Relaxed structures from a DFT study of these cases:
- a Si dangling bond (backed by three Si, a model of the Pb1 centre) with added NH2 near the interface of Si4O5N2 on Si(001)
- a Si dangling bond (backed by three Si, a model of the Pb1 centre) near the interface of Si4O5N2 on Si(001)

They can include metastable forms and reference structures, such as a clean host or a free molecule. Learned potentials proposed many of the starting structures, and made any amorphous part.

A periodic cell (H7N23O54Si154), relaxed in HSE06:
238
Lattice="11.5491 0 0 0 11.5491 0 -0.5436 -0.5228 28.8671" pbc="T T T"
O 10.871 7.253 0.122
O 0.4 11.282 0.372
O 3.305 11.299 0.372
Si 10.306 11.392 0.533
Si 9.3 3.82 0.568
O 5.151 6.042 0.627
Si 4.944 11.236 0.635
Si 2.198 3.578 0.668
Si 4.6 7.559 0.708
Si 5.183 3.299 0.827
Si 9.45 7.42 0.99
Si 2.317 7.71 1.186
Si 1.86 11.314 1.182
Si 9.573 1.778 1.827
O 5.65 8.099 1.829
Si 1.785 5.56 2.024
Si 9.567 9.551 1.983
Si 5.486 1.464 2.127
Si 5.464 5.24 2.06
Si 1.847 1.828 2.234
Si 9.376 5.498 2.232
Si 5.569 9.675 2.31
Si 1.853 9.481 2.593
Si 7.586 1.722 3.267
Si 11.365 1.864 3.423
Si 7.393 5.601 3.431
Si 11.403 5.557 3.436
Si 7.642 9.655 3.421
Si 3.64 5.579 3.516
Si 3.707 1.733 3.637
Si 11.319 9.464 3.587
Si 3.772 9.592 3.835
Si 7.501 3.647 4.746
Si 7.507 7.606 4.722
Si 7.6 -0.052 4.836
Si 11.356 -0.08 4.817
Si 11.352 7.486 4.84
Si 3.703 3.698 4.92
Si 11.379 3.707 4.872
Si 3.717 7.512 4.909
Si 3.683 -0.06 5.103
Si 9.48 -0.085 6.225
Si 1.751 3.687 6.243
Si 5.648 3.679 6.225
Si 9.416 3.703 6.176
Si 1.741 7.535 6.201
Si 9.408 7.528 6.161
Si 5.658 7.552 6.212
Si 1.68 -0.108 6.263
Si 5.692 -0.098 6.26
Si 1.716 9.48 7.542
Si 9.449 9.485 7.521
Si 1.731 1.787 7.621
Si 5.644 1.788 7.622
Si 9.457 1.808 7.597
Si 1.753 5.629 7.588
Si 5.661 5.625 7.572
Si 9.421 5.627 7.559
Si 5.629 9.489 7.565
Si 3.686 1.759 8.929
Si 3.705 5.636 8.925
Si 11.361 5.634 8.934
Si 3.656 9.501 8.875
Si 7.547 9.496 8.923
Si 11.364 9.492 8.909
Si 7.547 1.776 8.972
Si 11.374 1.788 8.97
Si 7.541 5.63 8.969
Si -0.168 -0.156 10.317
Si 3.665 -0.163 10.287
Si 7.531 -0.154 10.331
Si -0.166 3.702 10.304
Si 3.691 3.682 10.268
Si 7.531 3.691 10.301
Si -0.168 7.593 10.275
Si 3.666 7.602 10.256
Si 7.539 7.588 10.289
Si 1.779 3.665 11.641
Si 5.601 3.688 11.637
Si 9.449 3.651 11.629
Si 9.471 7.614 11.633
Si 5.587 7.667 11.611
Si 1.769 -0.166 11.69
Si 5.569 -0.157 11.665
Si 9.464 -0.149 11.688
Si 1.753 7.566 11.655
Si 9.491 5.622 12.844
Si 5.539 5.701 12.844
Si 5.566 1.761 13.018
Si 1.761 5.595 12.962
Si 1.751 1.761 13.06
Si 9.45 1.766 13.06
Si 1.808 9.467 13.08
Si 5.619 9.527 13.113
Si 9.454 9.5 13.078
Si 7.519 5.779 14.032
Si -0.206 5.444 14.249
Si 3.7 5.676 14.304
Si -0.178 1.715 14.44
Si 7.483 1.725 14.379
Si 3.678 1.814 14.436
Si -0.147 9.425 14.399
Si 3.715 9.46 14.525
Si 7.558 9.63 14.514
Si 7.33 3.863 15.274
Si -0.12 7.367 15.527
Si 7.53 7.548 15.578
Si 3.614 3.811 15.737
Si -0.184 -0.23 15.805
Si 3.733 -0.099 15.813
Si -0.262 3.62 15.83
Si 3.74 7.47 15.864
Si 7.617 -0.01 16.056
Si 9.063 3.861 16.739
Si 5.624 4.447 16.786
Si 9.484 7.08 16.761
Si 5.784 6.797 16.936
Si 1.693 6.874 16.917
Si 1.747 0.19 17.016
H 1.73 1.69 17.013
Si 1.707 4.37 17.056
Si 5.572 -0.037 17.313
N 9.287 5.429 17.401
Si 9.678 -0.036 17.47
O 8.292 2.76 17.763
O 1.393 7.833 18.221
O 5.354 10.118 18.211
O 6.034 3.948 18.331
N 5.64 1.347 18.425
N 9.758 7.634 18.399
O 9.468 10.232 18.443
O 10.235 1.117 18.53
O 1.984 3.706 18.54
O 6.285 6.978 18.493
Si 6.894 2.598 18.595
Si 9.694 6.01 18.934
Si 1.842 -0.051 19.35
O 11.126 5.449 19.443
Si 9.381 8.938 19.406
N 3.555 -0.102 19.611
O 3.416 8.669 19.57
Si 4.424 9.944 19.554
Si 1.811 8.37 19.678
Si 4.534 1.322 19.789
N 1.041 1.487 19.94
Si 7.136 7.065 19.871
Si 10.865 1.317 20.031
Si 1.919 3.037 20.018
N 7.797 8.667 20.006
N 1.187 9.987 20.034
O 7.4 2.31 20.095
N 8.476 5.923 20.108
N 3.475 2.519 20.57
O 1.349 7.1 20.668
O 10.374 9.024 20.738
O 7.551 -0.305 20.813
Si 0.438 5.701 20.798
O 5.41 9.707 20.81
O 10.606 -0.016 20.892
O 10.147 2.481 20.909
H 6.14 6.838 20.921
O 1.317 4.295 20.954
Si 7.013 9.741 21.066
Si 7.039 1.183 21.225
Si -0.1 10.188 21.158
N 5.361 1.162 21.335
Si 9.004 5.638 21.71
N 10.736 5.86 22.002
H 2.898 0.511 22.081
Si 3.874 1.603 22.069
O 8.624 4.149 22.208
Si 9.242 2.663 22.265
O 7.98 1.655 22.449
O 8.096 6.687 22.544
O 7.316 9.262 22.596
O 0.543 10.375 22.645
Si 7.233 7.81 23.307
O 5.651 7.415 23.353
O 3.951 2.029 23.643
O 10.14 2.436 23.581
H 1.183 4.664 23.691
Si 10.938 6.151 23.687
O 10.797 7.74 24.017
Si 0.996 10.889 24.138
H 7.039 4.388 24.302
N 0.826 5.415 24.265
O 3.249 8.079 24.269
O 2.498 -0.063 24.358
O 9.629 5.54 24.44
O 0.033 0.539 24.607
Si 4.717 7.496 24.668
Si 3.58 1.026 24.911
Si 10.47 1.65 24.949
N 7.829 7.743 24.912
N 7.088 4.945 25.142
N 0.869 9.465 25.079
O 4.593 6.014 25.35
Si 8.361 6.076 25.297
Si 10.891 8.736 25.297
O 4.903 0.242 25.419
O 9.784 9.9 25.433
Si 2.205 8.491 25.452
O 9.207 0.898 25.626
N 5.372 8.591 25.824
Si 1.328 5.504 25.908
O 11.004 2.752 25.991
Si 7.049 8.813 26.038
O 3.039 1.938 26.132
O 1.803 7.046 26.096
N 7.267 10.535 26.051
Si 5.72 5.132 26.15
Si 8.901 10.991 26.266
O 2.465 4.447 26.359
O 10.842 7.858 26.646
O 2.961 9.347 26.578
Si 5.91 -0.105 26.662
N 5.09 3.663 26.787
N 8.841 6.118 26.923
Si 3.397 3.279 27.007
N 0 5.234 26.98
Si 4.428 9.074 27.168
O 6.444 1.278 27.314
Si -0.398 3.597 27.352
O 6.274 6.015 27.404
Si 10.431 6.469 27.39
O 7.449 8.351 27.547
H 1.487 7.635 27.737
Si 6.064 2.744 27.93
Si 7.611 6.765 27.935
N 5.07 10.51 27.881
O 9.255 10.975 27.854
O 0.716 2.838 28.223
O 4.316 7.875 28.228
O 9.882 3.591 28.317
O 7.43 3.403 28.482
N 1.237 7.973 28.647
H 0.331 8.405 28.637
N 3.183 3.006 28.725
